Relaxed surfaces of GaSbPd6 (P4/mmm)

Miller indices refer to the conventional cell with roughly a = 3.9 Å, c = 7.9 Å. A slab's termination, or an adsorbate's site, needn't be the most stable one. Unless it was free, the lattice is the bulk crystal's, which may come from another functional.

A (112) slab (4 Ga, 24 Pd and 4 Sb atoms), relaxed in r2SCAN with the first 16 atoms held:
32
Lattice="5.5998 0 0 0 9.6551 0 0 0 21.1915" pbc="T T F"
Pd 1.4 8.773 9.421
Pd 4.2 8.773 9.421
Pd 0 1.58 9.455
Sb 2.8 1.58 9.455
Pd 1.4 4.042 9.49
Pd 4.2 4.042 9.49
Ga 0 6.407 9.455
Pd 2.8 6.407 9.455
Pd 0 4.783 11.736
Ga 2.8 4.783 11.736
Pd 1.4 7.149 11.702
Pd 4.2 7.149 11.702
Sb 0 9.611 11.736
Pd 2.8 9.611 11.736
Pd 1.4 2.418 11.771
Pd 4.2 2.418 11.771
Pd 1.423 0.746 7.176
Pd 4.177 0.746 7.176
Sb 0 3.234 7.197
Pd 2.8 3.223 7.179
Pd 1.4 5.688 7.24
Pd 4.2 5.688 7.24
Pd 0 8.027 7.211
Ga 2.8 8.001 7.299
Ga 0 3.19 13.893
Pd 1.377 0.789 14.015
Pd 4.222 0.789 14.015
Pd 2.8 3.164 13.981
Pd 1.4 5.503 13.951
Pd 4.2 5.503 13.951
Pd 0 7.968 14.013
Sb 2.8 7.957 13.995

A (112) slab (4 Ga, 24 Pd and 4 Sb atoms), relaxed in r2SCAN with the first 16 atoms held:
32
Lattice="5.5998 0 0 0 9.6551 0 0 0 21.1915" pbc="T T F"
Pd 1.423 0.746 5.926
Pd 4.177 0.746 5.926
Sb 0 3.234 5.947
Pd 2.8 3.223 5.929
Pd 1.4 5.688 5.99
Pd 4.2 5.688 5.99
Pd 0 8.027 5.961
Ga 2.8 8.001 6.049
Pd 0 1.58 8.205
Sb 2.8 1.58 8.205
Pd 1.4 4.042 8.24
Pd 4.2 4.042 8.24
Ga 0 6.407 8.205
Pd 2.8 6.407 8.205
Pd 1.4 8.773 8.171
Pd 4.2 8.773 8.171
Pd 0 4.815 10.439
Pd 1.399 7.174 10.448
Pd 4.201 7.174 10.448
Pd 1.405 2.432 10.504
Pd 4.194 2.432 10.504
Ga 2.8 4.818 10.486
Pd 2.8 9.616 10.481
Sb 0 9.618 10.572
Ga 0 3.205 12.624
Pd 2.8 3.175 12.719
Pd 1.397 5.506 12.679
Pd 4.203 5.506 12.679
Pd 1.381 0.807 12.779
Pd 4.219 0.807 12.779
Pd 0 7.969 12.79
Sb 2.8 7.968 12.751

A (112) slab with H added as an adsorbate (8 Ga, 1 H, 48 Pd and 8 Sb atoms), relaxed in r2SCAN with the first 32 atoms held:
65
Lattice="5.5998 9.6551 0 -5.5998 9.6551 0 0 0 21.1915" pbc="T T F"
Sb 0 3.234 5.947
Pd -4.177 10.402 5.926
Pd -1.423 10.402 5.926
Pd 1.423 10.402 5.926
Pd 4.177 10.402 5.926
Pd -2.8 12.878 5.929
Sb 0 12.889 5.947
Pd 2.8 12.878 5.929
Pd -1.4 5.688 5.99
Pd 1.4 5.688 5.99
Ga -2.8 8.001 6.049
Pd 0 8.027 5.961
Ga 2.8 8.001 6.049
Pd -1.4 15.343 5.99
Pd 1.4 15.343 5.99
Pd 0 17.682 5.961
Pd 0 1.58 8.205
Pd -1.4 4.042 8.24
Pd 1.4 4.042 8.24
Pd -2.8 6.407 8.205
Ga 0 6.407 8.205
Pd 2.8 6.407 8.205
Pd -4.2 8.773 8.171
Pd -1.4 8.773 8.171
Pd 1.4 8.773 8.171
Pd 4.2 8.773 8.171
Sb -2.8 11.235 8.205
Pd 0 11.235 8.205
Sb 2.8 11.235 8.205
Pd -1.4 13.697 8.24
Pd 1.4 13.697 8.24
Ga 0 16.062 8.205
Pd -0.103 4.802 10.448
Pd 1.416 7.089 10.426
Pd 1.415 16.771 10.445
Pd -1.305 2.298 10.534
Ga -2.766 4.819 10.493
Pd -1.384 7.237 10.465
Pd -2.91 9.631 10.483
Pd 2.696 9.612 10.497
Pd -1.306 11.973 10.532
Pd -4.09 12.218 10.526
Pd 1.513 12.201 10.504
Ga -2.741 14.471 10.493
Pd -0.078 14.467 10.452
Pd -1.379 16.894 10.467
Sb -0.015 9.599 10.559
Sb -0.011 19.245 10.568
Ga -0.022 3.229 12.642
Pd 1.412 5.384 12.633
Ga 0.015 12.891 12.636
Pd -1.376 5.581 12.721
Pd 1.238 10.623 12.74
Pd -2.6 12.807 12.747
Pd 2.957 12.816 12.731
Pd 1.406 15.086 12.658
Pd -1.372 15.258 12.723
Sb -2.746 7.887 12.763
Sb 2.814 7.881 12.756
Pd 0.151 7.964 12.774
Pd -1.527 10.267 12.8
Pd -4.378 10.646 12.791
Pd 0.167 17.672 12.85
Pd 4.058 10.258 12.864
H 5.575 9.657 13.713

A (112) slab with H added as an adsorbate (8 Ga, 1 H, 48 Pd and 8 Sb atoms), relaxed in r2SCAN with the first 32 atoms held:
65
Lattice="5.5998 9.6551 0 -5.5998 9.6551 0 0 0 21.1915" pbc="T T F"
Sb 0 3.234 5.947
Pd -4.177 10.402 5.926
Pd -1.423 10.402 5.926
Pd 1.423 10.402 5.926
Pd 4.177 10.402 5.926
Pd -2.8 12.878 5.929
Sb 0 12.889 5.947
Pd 2.8 12.878 5.929
Pd -1.4 5.688 5.99
Pd 1.4 5.688 5.99
Ga -2.8 8.001 6.049
Pd 0 8.027 5.961
Ga 2.8 8.001 6.049
Pd -1.4 15.343 5.99
Pd 1.4 15.343 5.99
Pd 0 17.682 5.961
Pd 0 1.58 8.205
Pd -1.4 4.042 8.24
Pd 1.4 4.042 8.24
Pd -2.8 6.407 8.205
Ga 0 6.407 8.205
Pd 2.8 6.407 8.205
Pd -4.2 8.773 8.171
Pd -1.4 8.773 8.171
Pd 1.4 8.773 8.171
Pd 4.2 8.773 8.171
Sb -2.8 11.235 8.205
Pd 0 11.235 8.205
Sb 2.8 11.235 8.205
Pd -1.4 13.697 8.24
Pd 1.4 13.697 8.24
Ga 0 16.062 8.205
Pd 1.416 7.09 10.439
Pd 1.409 16.724 10.424
Pd -1.315 2.315 10.524
Ga -2.753 4.809 10.494
Pd -0.079 4.8 10.464
Pd -1.385 7.224 10.463
Pd -2.922 9.597 10.495
Pd 2.685 9.623 10.479
Pd -1.316 11.941 10.522
Pd -4.09 12.189 10.503
Pd 1.496 12.222 10.516
Ga -2.776 14.469 10.535
Pd -0.135 14.456 10.471
Pd -1.39 16.893 10.476
Sb -0.018 9.585 10.566
Sb -0.021 19.252 10.563
Ga 0.003 3.225 12.637
Ga -0.025 12.892 12.643
Pd 1.396 15.052 12.646
Pd 1.407 5.398 12.728
Pd -1.394 5.598 12.72
Pd 1.234 10.641 12.736
Pd 2.987 12.815 12.734
Sb -2.772 7.907 12.767
Sb 2.813 7.934 12.766
Pd 0.137 7.97 12.78
Pd -1.527 10.279 12.8
Pd 4.078 10.284 12.793
Pd -4.357 10.628 12.751
Pd -2.606 12.817 12.777
Pd -1.41 15.284 12.814
Pd 0.16 17.628 12.769
H -2.764 14.377 13.688

A (112) slab with S added as an adsorbate (8 Ga, 48 Pd, 1 S and 8 Sb atoms), relaxed in r2SCAN with the first 32 atoms held:
65
Lattice="5.5998 9.6551 0 -5.5998 9.6551 0 0 0 21.1915" pbc="T T F"
Sb 0 3.234 5.947
Pd -4.177 10.402 5.926
Pd -1.423 10.402 5.926
Pd 1.423 10.402 5.926
Pd 4.177 10.402 5.926
Pd -2.8 12.878 5.929
Sb 0 12.889 5.947
Pd 2.8 12.878 5.929
Pd -1.4 5.688 5.99
Pd 1.4 5.688 5.99
Ga -2.8 8.001 6.049
Pd 0 8.027 5.961
Ga 2.8 8.001 6.049
Pd -1.4 15.343 5.99
Pd 1.4 15.343 5.99
Pd 0 17.682 5.961
Pd 0 1.58 8.205
Pd -1.4 4.042 8.24
Pd 1.4 4.042 8.24
Pd -2.8 6.407 8.205
Ga 0 6.407 8.205
Pd 2.8 6.407 8.205
Pd -4.2 8.773 8.171
Pd -1.4 8.773 8.171
Pd 1.4 8.773 8.171
Pd 4.2 8.773 8.171
Sb -2.8 11.235 8.205
Pd 0 11.235 8.205
Sb 2.8 11.235 8.205
Pd -1.4 13.697 8.24
Pd 1.4 13.697 8.24
Ga 0 16.062 8.205
Pd -0.016 4.832 10.436
Ga -2.674 4.867 10.431
Pd 1.426 7.182 10.437
Pd 2.649 9.713 10.409
Pd -0.17 14.544 10.41
Pd 1.418 16.756 10.442
Pd -1.37 7.232 10.461
Sb -5.557 9.63 10.525
Pd -2.886 9.613 10.534
Pd -1.281 11.989 10.526
Pd -4.08 12.165 10.484
Ga -2.768 14.504 10.479
Pd -1.299 2.353 10.57
Pd 4.198 7.371 10.573
Sb -0.016 9.624 10.583
Pd 1.558 12.391 10.674
Pd 1.473 14.845 12.544
Ga 0.197 3.348 12.614
Pd 1.439 5.484 12.656
Pd -1.393 5.571 12.694
Pd 4.028 9.982 12.715
Pd -2.676 12.839 12.713
Ga -0.067 12.822 12.689
Sb -2.716 7.932 12.782
Pd 0.086 8.008 12.805
Pd -1.514 10.355 12.827
Pd -4.385 10.566 12.811
Pd 1.247 10.604 12.764
Pd -1.331 15.21 12.751
Pd 0.284 17.491 12.843
Sb 2.745 7.752 12.875
Pd 3.144 12.669 12.974
S -0.756 1.896 14.208

A (112) slab with S added as an adsorbate (8 Ga, 48 Pd, 1 S and 8 Sb atoms), relaxed in r2SCAN with the first 32 atoms held:
65
Lattice="5.5998 9.6551 0 -5.5998 9.6551 0 0 0 21.1915" pbc="T T F"
Sb 0 3.234 5.947
Pd -4.177 10.402 5.926
Pd -1.423 10.402 5.926
Pd 1.423 10.402 5.926
Pd 4.177 10.402 5.926
Pd -2.8 12.878 5.929
Sb 0 12.889 5.947
Pd 2.8 12.878 5.929
Pd -1.4 5.688 5.99
Pd 1.4 5.688 5.99
Ga -2.8 8.001 6.049
Pd 0 8.027 5.961
Ga 2.8 8.001 6.049
Pd -1.4 15.343 5.99
Pd 1.4 15.343 5.99
Pd 0 17.682 5.961
Pd 0 1.58 8.205
Pd -1.4 4.042 8.24
Pd 1.4 4.042 8.24
Pd -2.8 6.407 8.205
Ga 0 6.407 8.205
Pd 2.8 6.407 8.205
Pd -4.2 8.773 8.171
Pd -1.4 8.773 8.171
Pd 1.4 8.773 8.171
Pd 4.2 8.773 8.171
Sb -2.8 11.235 8.205
Pd 0 11.235 8.205
Sb 2.8 11.235 8.205
Pd -1.4 13.697 8.24
Pd 1.4 13.697 8.24
Ga 0 16.062 8.205
Pd -1.441 7.067 10.448
Pd 1.331 7.233 10.445
Pd 0.107 14.522 10.417
Pd 0.119 4.782 10.515
Ga 2.74 4.852 10.501
Pd -2.65 9.641 10.476
Pd 2.835 9.61 10.463
Pd -4.27 11.94 10.523
Pd 1.338 12.039 10.498
Pd 4.132 12.135 10.472
Ga 2.806 14.467 10.494
Pd -1.477 16.738 10.493
Pd 1.366 16.945 10.48
Sb 0.003 9.66 10.581
Pd -1.525 12.305 10.609
Sb -0.02 19.227 10.552
Ga -0.145 3.169 12.634
Pd -1.293 5.477 12.725
Pd 4.294 10.506 12.742
Ga 0.167 12.794 12.666
Pd 2.783 12.847 12.712
Pd -1.29 14.807 12.711
Pd 1.476 15.222 12.68
Pd 1.534 5.766 12.814
Sb -2.803 7.883 12.768
Pd -0.136 8.065 12.758
Sb 2.742 8.125 12.783
Pd -4.154 10.16 12.758
Pd 1.427 10.454 12.801
Pd -1.348 10.681 12.797
Pd -0.205 17.478 12.826
Pd -3.259 12.746 12.898
S -2.766 14.372 14.436

A (112) slab with S added as an adsorbate (8 Ga, 48 Pd, 1 S and 8 Sb atoms), relaxed in r2SCAN with the first 32 atoms held:
65
Lattice="5.5998 9.6551 0 -5.5998 9.6551 0 0 0 21.1915" pbc="T T F"
Sb 0 3.234 5.947
Pd -4.177 10.402 5.926
Pd -1.423 10.402 5.926
Pd 1.423 10.402 5.926
Pd 4.177 10.402 5.926
Pd -2.8 12.878 5.929
Sb 0 12.889 5.947
Pd 2.8 12.878 5.929
Pd -1.4 5.688 5.99
Pd 1.4 5.688 5.99
Ga -2.8 8.001 6.049
Pd 0 8.027 5.961
Ga 2.8 8.001 6.049
Pd -1.4 15.343 5.99
Pd 1.4 15.343 5.99
Pd 0 17.682 5.961
Pd 0 1.58 8.205
Pd -1.4 4.042 8.24
Pd 1.4 4.042 8.24
Pd -2.8 6.407 8.205
Ga 0 6.407 8.205
Pd 2.8 6.407 8.205
Pd -4.2 8.773 8.171
Pd -1.4 8.773 8.171
Pd 1.4 8.773 8.171
Pd 4.2 8.773 8.171
Sb -2.8 11.235 8.205
Pd 0 11.235 8.205
Sb 2.8 11.235 8.205
Pd -1.4 13.697 8.24
Pd 1.4 13.697 8.24
Ga 0 16.062 8.205
Pd 1.385 7.132 10.417
Pd 1.378 16.775 10.404
Pd -1.275 2.312 10.549
Ga -2.761 4.829 10.483
Pd -0.056 4.792 10.456
Pd -1.415 7.192 10.468
Pd 4.17 7.206 10.497
Pd -2.863 9.618 10.482
Pd 2.72 9.621 10.452
Pd -4.076 12.168 10.466
Pd 1.539 12.201 10.491
Ga -2.77 14.469 10.516
Pd -0.102 14.464 10.472
Sb -0.023 19.221 10.545
Sb -0.046 9.601 10.563
Pd -1.281 12.004 10.632
Ga 0.033 3.238 12.634
Pd 1.449 15.122 12.627
Pd 1.4 5.489 12.668
Pd -1.377 5.569 12.718
Pd 1.262 10.521 12.721
Pd -4.397 10.577 12.71
Ga 0.283 12.827 12.664
Pd 2.972 12.802 12.746
Sb -2.769 7.948 12.753
Pd 0.08 7.981 12.776
Sb 2.782 7.953 12.764
Pd 4.072 10.278 12.813
Pd -2.848 12.808 12.777
Pd -1.39 15.325 12.795
Pd 0.15 17.635 12.779
Pd -1.567 10.317 12.86
S -1.232 13.517 14.26

A (112) slab (8 Ga, 48 Pd and 8 Sb atoms), relaxed in r2SCAN with the first 32 atoms held:
64
Lattice="5.5998 9.6551 0 -5.5998 9.6551 0 0 0 21.1915" pbc="T T F"
Sb 0 3.234 5.947
Pd -4.177 10.402 5.926
Pd -1.423 10.402 5.926
Pd 1.423 10.402 5.926
Pd 4.177 10.402 5.926
Pd -2.8 12.878 5.929
Sb 0 12.889 5.947
Pd 2.8 12.878 5.929
Pd -1.4 5.688 5.99
Pd 1.4 5.688 5.99
Ga -2.8 8.001 6.049
Pd 0 8.027 5.961
Ga 2.8 8.001 6.049
Pd -1.4 15.343 5.99
Pd 1.4 15.343 5.99
Pd 0 17.682 5.961
Pd 0 1.58 8.205
Pd -1.4 4.042 8.24
Pd 1.4 4.042 8.24
Pd -2.8 6.407 8.205
Ga 0 6.407 8.205
Pd 2.8 6.407 8.205
Pd -4.2 8.773 8.171
Pd -1.4 8.773 8.171
Pd 1.4 8.773 8.171
Pd 4.2 8.773 8.171
Sb -2.8 11.235 8.205
Pd 0 11.235 8.205
Sb 2.8 11.235 8.205
Pd -1.4 13.697 8.24
Pd 1.4 13.697 8.24
Ga 0 16.062 8.205
Pd 1.416 7.09 10.43
Pd 1.415 16.744 10.429
Pd -1.311 2.308 10.53
Ga -2.753 4.818 10.491
Pd -0.1 4.804 10.453
Pd -1.388 7.238 10.469
Pd -2.918 9.616 10.486
Pd 2.682 9.618 10.487
Pd -1.309 11.959 10.526
Pd -4.092 12.214 10.513
Pd 1.51 12.221 10.52
Ga -2.759 14.473 10.492
Pd -0.105 14.459 10.451
Pd -1.386 16.895 10.469
Sb -0.018 9.591 10.57
Sb -0.02 19.249 10.57
Ga -0.006 3.229 12.639
Pd 1.402 5.396 12.649
Ga -0.01 12.878 12.641
Pd 1.406 15.043 12.639
Pd -1.39 5.597 12.726
Pd -4.365 10.635 12.747
Pd 1.236 10.632 12.75
Pd -2.612 12.813 12.737
Pd -1.388 15.257 12.725
Sb -2.77 7.908 12.77
Sb 2.825 7.905 12.77
Pd 0.154 7.971 12.781
Pd -1.528 10.272 12.806
Pd 4.075 10.264 12.804
Pd 2.992 12.804 12.751
Pd 0.161 17.624 12.782
